Relaxed crystal structures

LiCoBO3 (P-1), relaxed in r2SCAN+U:
{"group": "P-1", "cell": {"a": 5.108, "b": 5.115, "c": 5.98, "alpha": 63, "beta": 91.72, "gamma": 120}, "sites": [["Li", "2i", 0.5618, 0.2996, 0.3252], ["Co", "2i", 0.9113, 0.0235, 0.2236], ["B", "2i", 0.2363, 0.6584, 0.2616], ["O", "2i", -0.0077, 0.6973, 0.1809], ["O", "2i", 0.4797, 0.9116, 0.2952], ["O", "2i", 0.223, 0.3596, 0.3163]]}

CoB2O4 (Imm2), relaxed in r2SCAN+U:
{"group": "Imm2", "cell": {"a": 7.5, "b": 7.532, "c": 4.161}, "sites": [["Co", "2a", 0, 0, 0], ["Co", "2b", 0, 0.5, 0.2077], ["B", "8e", 0.1746, 0.1758, 0.4992], ["O", "4c", 0.194, 0, 0.3391], ["O", "4d", 0, 0.1916, 0.6613], ["O", "8e", 0.1868, 0.3113, 0.2469]]}

CoAlBO4 (Imma), relaxed in r2SCAN+U:
{"group": "Imma", "cell": {"a": 5.517, "b": 5.27, "c": 7.692}, "sites": [["Co", "4a", 0, 0, 0], ["Al", "4d", 0.25, 0.25, 0.75], ["B", "4e", 0, 0.25, 0.3869], ["O", "8h", 0, 0.0034, 0.2645], ["O", "8i", 0.2796, 0.25, 0.0035]]}
